Relaxed structures from a DFT study of a Si dangling bond (backed by two O and one Si) near the interface of SiO2 on Si0.75Ge0.25(110) strained to Si

They can include metastable forms and reference structures, such as a clean host or a free molecule. Learned potentials proposed many of the starting structures, and made any amorphous part.

A reaction's end (Ge24H7O73Si128, charge +1), relaxed in HSE06:
232
Lattice="10.8886 0 0 0 11.5491 0 -0.1192 0.8476 31.2664" pbc="T T T"
Si 1.504 0.318 0.646
Si 1.521 4.092 0.569
Si 7.974 6.077 0.63
Si 7.94 2.167 0.661
Si 2.869 6.038 0.688
Si 1.47 7.899 0.669
Si 2.734 9.878 0.727
Si 2.907 2.198 0.796
Si 6.721 8.033 0.847
Si 8.074 9.939 0.819
Si 6.638 0.221 0.87
Si 6.689 4.138 0.851
Si 0.005 0.302 2.518
Si 9.503 2.203 2.472
Si 0.022 4.121 2.465
Si 9.499 6.021 2.466
Ge 0.017 7.948 2.58
Si 9.545 9.924 2.627
Si 4.032 6.049 2.72
Si 3.996 9.904 2.709
Si 5.352 0.246 2.796
Si 4.058 2.18 2.802
Ge 5.407 4.126 2.824
Ge 5.401 7.993 2.799
Si 1.24 0.268 4.548
Si 8.162 2.192 4.471
Si 1.288 4.162 4.493
Si 8.205 6.042 4.493
Si 6.79 0.288 4.624
Si 2.67 6.047 4.607
Si 1.302 7.941 4.617
Ge 2.646 9.9 4.645
Ge 8.188 9.902 4.606
Ge 2.613 2.199 4.651
Si 6.865 4.13 4.668
Si 6.831 7.942 4.675
Si 10.851 0.241 6.51
Ge 9.469 2.167 6.481
Ge -0.02 4.15 6.494
Si 4.085 6.041 6.503
Si 9.5 6.089 6.461
Si 5.46 0.255 6.561
Ge 4.08 2.207 6.592
Si 5.472 4.144 6.556
Si -0.026 7.979 6.552
Si 5.435 7.97 6.569
Si 4.087 9.897 6.566
Si 9.515 9.887 6.582
Ge 8.121 6.062 8.415
Ge 1.348 0.265 8.468
Si 6.793 0.264 8.487
Si 2.702 2.22 8.53
Si 8.123 2.188 8.463
Si 1.337 4.105 8.477
Si 6.775 4.1 8.491
Ge 2.717 6.049 8.468
Si 1.339 7.996 8.473
Si 6.748 8.007 8.52
Si 2.74 9.871 8.498
Si 8.145 9.897 8.494
Si 9.488 2.186 10.383
Si -0.013 4.082 10.4
Si 4.077 6.086 10.424
Ge 9.546 6.061 10.386
Si 0.017 8.021 10.422
Si 9.514 9.899 10.405
Si -0.037 11.819 10.429
Ge 5.402 11.813 10.438
Si 4.009 2.2 10.461
Ge 5.413 4.123 10.454
Si 5.428 7.987 10.472
Si 4.034 9.859 10.464
Si 8.13 2.191 12.306
Si 1.317 4.099 12.339
Ge 2.671 6.065 12.343
Si 1.342 11.803 12.347
Si 2.674 2.185 12.386
Si 6.782 4.092 12.405
Ge 8.134 6.052 12.37
Si 1.305 8.022 12.396
Si 6.744 7.991 12.424
Si 2.704 9.9 12.407
Ge 8.161 9.898 12.377
Si 6.776 11.834 12.391
Ge 9.518 2.218 14.235
Si 4.055 2.169 14.289
Si 5.42 4.069 14.318
Si 0.009 4.152 14.283
Ge 4.099 6.066 14.32
Si 9.53 6.062 14.292
Si -0.033 7.981 14.339
Ge 0.013 11.78 14.336
Si 5.415 11.825 14.306
Si 5.422 8.034 14.379
Si 4.031 9.92 14.372
Si 9.481 9.863 14.367
Si 1.464 4.095 16.134
Si 2.785 2.167 16.248
Ge 8.188 2.193 16.247
Ge 8.065 6.054 16.173
Si 8.066 9.907 16.249
Si 6.746 11.825 16.239
Si 6.725 4.092 16.258
Si 2.73 6.032 16.259
Ge 1.315 7.975 16.337
Si 1.36 11.85 16.317
Si 6.68 8.018 16.375
Si 2.714 9.927 16.358
Si 0.187 4.184 18.039
Si 9.521 5.934 18.014
Si 9.667 2.317 18.139
Si 9.403 9.984 18.149
Si 4.113 2.179 18.203
Si 5.43 4.113 18.231
Si 4.011 5.992 18.214
Si 10.646 7.979 18.203
Si -0.026 11.81 18.234
Si 5.45 11.797 18.196
Si 5.274 7.946 18.347
Si 3.996 9.979 18.363
O 8.621 5.508 19.345
H 3.19 2.163 19.377
O 8.636 2.745 19.364
O 1.021 4.32 19.478
O 6.431 11.727 19.524
O 6.396 4.115 19.587
O 3.057 6.002 19.566
O 8.549 10.126 19.563
O 0.842 11.575 19.617
O 3.123 10.273 19.748
O 6.101 7.689 19.782
Si 7.976 4.124 19.877
Si 1.874 5.325 20.414
Si 7.434 10.876 20.445
Si 0.29 7.929 20.461
Si 1.768 10.647 20.56
O 0.921 6.513 21.002
O 1.082 9.237 20.975
H 9.862 7.944 21.175
Si 6.126 8.212 21.295
O 6.677 9.724 21.302
O 8.335 4.146 21.445
O 8.074 11.912 21.511
O 2.449 4.53 21.686
O 1.943 11.45 21.944
O 4.677 8.207 22.018
H 9.794 6.447 22.201
O 7.061 7.231 22.249
O 3.053 2.11 22.565
O 4.908 3.981 22.551
Si 3.312 3.692 22.733
Si 8.683 4.504 22.928
Si 7.685 0.848 22.995
O 6.638 2.071 22.993
O 9.229 6.179 22.958
Si 2.062 0.972 23.14
O 9.925 3.714 23.508
Si 8.047 7.366 23.513
O 0.681 1.683 23.619
Si 6.038 3.44 23.577
Si 4.486 8.338 23.62
O 8.444 8.916 23.693
O 9.01 1.268 23.792
O 7.312 4.46 23.753
O 6.961 11.19 23.761
O 3.305 9.341 23.994
Si 10.202 2.255 24.214
O 4.114 6.876 24.218
O 5.91 8.849 24.243
O 2.922 4.051 24.27
Si 7.232 9.77 24.428
O 2.672 11.795 24.453
O 0.836 10.041 24.795
O 5.338 3.297 25.027
O 7.918 6.774 24.997
Si 2.422 10.282 24.978
H 0.404 9.23 25.06
Si 3.885 3.805 25.561
O 10.127 2.506 25.809
Si 3.614 6.709 25.757
O 2.014 6.963 25.867
O 7.61 10.003 25.968
O 10.314 7.131 26.131
O 9.091 4.85 26.332
O 4.008 5.241 26.301
Si 8.849 6.441 26.307
H 6.646 0.755 26.52
O 3.271 2.685 26.52
O 2.887 10.033 26.51
O 4.384 7.859 26.57
Si 9.481 3.416 26.988
Si 0.826 7.031 26.959
Si 6.772 10.937 27.022
O 5.33 10.273 27.182
Si 4.089 9.279 27.293
O 8.123 7.025 27.61
O 8.146 2.791 27.653
O 1.399 1.309 27.813
O 0.895 5.763 27.916
O 1.001 8.32 27.892
Si 2.673 2.283 27.959
O 10.506 3.59 28.219
O 7.502 10.91 28.453
O 9.893 12.038 28.57
O 2.201 3.639 28.708
O 9.693 9.445 28.728
O 3.774 1.498 28.841
Si 0.82 4.46 28.847
O 3.872 8.881 28.843
O 7.396 4.954 28.905
Si 7.465 3.36 29.017
Si 7.423 6.548 28.994
Si 0.565 12.127 28.986
O 5.944 2.853 29.097
O 5.919 7.141 29.07
Si 0.364 9.193 29.08
O 1.129 10.617 29.137
Si 8.951 10.832 29.116
Si 4.814 2.075 29.937
Si 4.775 7.984 29.857
O 8.319 2.934 30.332
O 8.314 6.981 30.282
O 0.691 1.33 30.41
O 0.577 4.854 30.388
O 0.494 8.518 30.533
O 3.786 6.987 30.658
O 8.861 10.918 30.714
O 5.53 0.918 30.801
O 3.993 3.052 30.923
O 5.534 8.993 30.856
H 3.563 10.745 30.857
H 5.601 5.02 30.995

A reaction's end (Ge24H7O73Si128, charge +1), relaxed in HSE06:
232
Lattice="10.8886 0 0 0 11.5491 0 -0.1192 0.8476 31.2664" pbc="T T T"
Si 1.498 0.321 0.641
Si 1.51 4.094 0.562
Si 7.963 6.079 0.647
Si 7.933 2.166 0.656
Si 2.861 6.039 0.686
Si 1.466 7.902 0.664
Si 2.729 9.881 0.725
Si 2.899 2.203 0.793
Si 8.064 9.939 0.814
Si 6.629 0.223 0.869
Si 6.683 4.137 0.855
Si 6.709 8.035 0.854
Si 0.002 0.304 2.516
Si 9.498 2.204 2.468
Si 0.016 4.123 2.464
Si 9.494 6.024 2.473
Ge 0.012 7.952 2.577
Si 9.539 9.927 2.621
Si 4.027 6.049 2.718
Si 3.989 9.907 2.708
Si 5.346 0.248 2.795
Si 4.05 2.181 2.801
Ge 5.401 4.125 2.826
Ge 5.392 7.995 2.805
Si 1.235 0.27 4.546
Si 8.16 2.194 4.468
Si 1.285 4.163 4.491
Si 8.202 6.044 4.497
Si 6.787 0.29 4.621
Si 2.666 6.048 4.605
Si 1.299 7.943 4.612
Ge 2.642 9.903 4.645
Ge 8.185 9.905 4.603
Ge 2.608 2.199 4.651
Si 6.862 4.13 4.667
Si 6.828 7.944 4.677
Si 10.849 0.242 6.509
Ge 9.468 2.169 6.477
Ge -0.021 4.151 6.493
Si 4.085 6.043 6.498
Si 9.499 6.09 6.463
Si 10.861 7.98 6.546
Si 5.459 0.257 6.559
Ge 4.079 2.208 6.59
Si 5.471 4.145 6.555
Si 5.435 7.971 6.57
Si 4.087 9.898 6.563
Si 9.513 9.888 6.579
Ge 8.122 6.063 8.416
Ge 1.35 0.266 8.464
Si 6.795 0.265 8.482
Si 2.703 2.221 8.529
Si 8.126 2.189 8.46
Si 1.338 4.106 8.474
Si 6.777 4.1 8.487
Ge 2.719 6.051 8.463
Si 1.341 7.997 8.464
Si 6.75 8.008 8.521
Si 2.742 9.872 8.495
Si 8.146 9.898 8.493
Si 9.493 2.187 10.379
Si -0.009 4.083 10.4
Ge 5.417 4.123 10.449
Si 4.082 6.087 10.416
Ge 9.549 6.062 10.386
Si 0.019 8.022 10.411
Si 9.517 9.901 10.405
Si -0.032 11.82 10.427
Ge 5.406 11.814 10.432
Si 4.012 2.201 10.46
Si 5.433 7.987 10.474
Si 4.04 9.86 10.459
Si 8.137 2.192 12.301
Si 1.323 4.099 12.339
Ge 2.678 6.065 12.334
Si 1.35 11.804 12.343
Si 2.682 2.186 12.387
Si 6.788 4.091 12.398
Ge 8.139 6.051 12.371
Si 1.314 8.024 12.377
Si 6.75 7.992 12.429
Si 2.712 9.901 12.403
Ge 8.165 9.9 12.379
Si 6.782 11.836 12.383
Ge 9.525 2.216 14.23
Si 4.063 2.169 14.291
Si 0.017 4.149 14.284
Si 5.431 4.069 14.311
Ge 4.112 6.066 14.305
Si 9.538 6.059 14.293
Si -0.033 7.982 14.309
Ge 0.022 11.781 14.331
Si 5.426 11.825 14.299
Si 5.434 8.037 14.388
Si 4.042 9.923 14.367
Si 9.488 9.868 14.372
Si 1.474 4.088 16.135
Ge 8.197 2.191 16.242
Si 6.742 4.09 16.246
Si 2.748 6.018 16.242
Ge 8.077 6.059 16.18
Si 6.754 11.824 16.231
Si 2.802 2.163 16.257
Ge 1.355 7.974 16.273
Si 8.078 9.906 16.263
Si 1.361 11.856 16.317
Si 6.687 8.021 16.394
Si 2.728 9.942 16.357
Si 0.204 4.17 18.046
Si 9.524 5.902 18.031
Si 9.652 2.331 18.148
Si 10.626 7.981 18.089
Si 4.14 2.176 18.21
Si 5.463 4.107 18.221
Si 4.045 5.977 18.181
Si 9.409 10.01 18.177
Si -0.024 11.841 18.238
Si 5.473 11.789 18.196
Si 5.279 7.943 18.371
Si 4.005 9.981 18.365
H 3.22 2.169 19.387
O 8.637 2.765 19.369
O 8.644 5.515 19.37
O 1.03 4.303 19.49
O 3.089 5.959 19.534
O 6.491 11.69 19.486
O 6.411 4.137 19.575
O 8.592 10.074 19.616
O 0.854 11.634 19.619
O 3.108 10.281 19.742
O 6.066 7.677 19.813
Si 7.983 4.137 19.93
Si 0.623 7.928 20.201
Si 1.926 5.281 20.405
Si 7.447 10.849 20.469
Si 1.778 10.712 20.56
O 1.025 6.568 20.924
O 1.048 9.271 20.921
H 9.662 8.251 21.002
H 9.779 7.553 21.295
Si 6.08 8.198 21.339
O 6.657 9.708 21.294
O 8.296 4.128 21.485
O 8.082 11.898 21.513
O 2.477 4.531 21.695
O 4.603 8.253 22.007
O 1.925 11.451 21.964
O 6.951 7.219 22.31
O 3.051 2.103 22.555
O 4.927 3.966 22.562
Si 3.338 3.679 22.748
Si 8.712 4.614 22.945
Si 7.692 0.845 23.005
O 6.603 2.026 22.993
O 9.155 6.189 22.98
Si 2.052 0.989 23.166
O 9.948 3.744 23.477
Si 8.057 7.274 23.516
O 0.68 1.703 23.627
Si 6.068 3.421 23.591
Si 4.429 8.362 23.62
O 8.395 8.863 23.66
O 9.018 1.295 23.774
O 7.339 4.404 23.791
O 7.007 11.169 23.767
O 3.202 9.319 23.985
Si 10.192 2.307 24.194
O 4.086 6.889 24.211
O 5.817 8.927 24.244
O 2.925 4.036 24.274
Si 7.217 9.726 24.414
O 2.664 11.796 24.464
O 0.785 10.092 24.84
O 5.334 3.275 25.031
H 0.339 9.271 25.048
Si 2.38 10.287 24.993
O 7.827 6.836 25.065
Si 3.893 3.8 25.565
O 10.112 2.54 25.796
Si 3.596 6.708 25.752
O 1.995 6.952 25.867
O 7.592 9.947 25.962
O 10.288 7.155 26.138
O 9.069 4.882 26.345
O 4.008 5.242 26.292
Si 8.812 6.474 26.31
H 6.664 0.723 26.489
O 3.265 2.691 26.531
O 2.873 10.034 26.514
O 4.362 7.855 26.575
Si 9.463 3.444 26.975
Si 0.801 7.038 26.952
Si 6.771 10.907 27
O 5.316 10.275 27.187
Si 4.078 9.279 27.292
O 8.133 2.807 27.648
O 8.136 7.042 27.652
O 1.387 1.317 27.817
O 0.872 5.777 27.924
O 1.002 8.325 27.889
Si 2.658 2.293 27.963
O 10.488 3.597 28.215
O 7.496 10.894 28.438
O 9.881 12.038 28.573
O 2.183 3.647 28.715
O 9.691 9.443 28.731
Si 0.798 4.469 28.842
O 3.866 8.884 28.847
O 3.755 1.507 28.854
O 7.386 4.96 28.937
Si 7.459 3.364 29.015
Si 7.424 6.555 29.014
Si 0.552 12.13 28.985
O 5.938 2.855 29.101
O 5.919 7.146 29.091
Si 0.363 9.195 29.075
O 1.123 10.623 29.142
Si 8.94 10.827 29.107
Si 4.806 2.081 29.938
Si 4.767 7.989 29.86
O 8.311 2.928 30.332
O 8.312 6.984 30.309
O 0.676 1.331 30.414
O 0.559 4.856 30.391
O 0.494 8.521 30.531
O 3.778 6.987 30.661
O 8.842 10.915 30.708
O 5.517 0.923 30.806
O 3.992 3.061 30.931
O 5.514 8.996 30.873
H 3.561 10.748 30.858
H 5.588 5.028 31.006
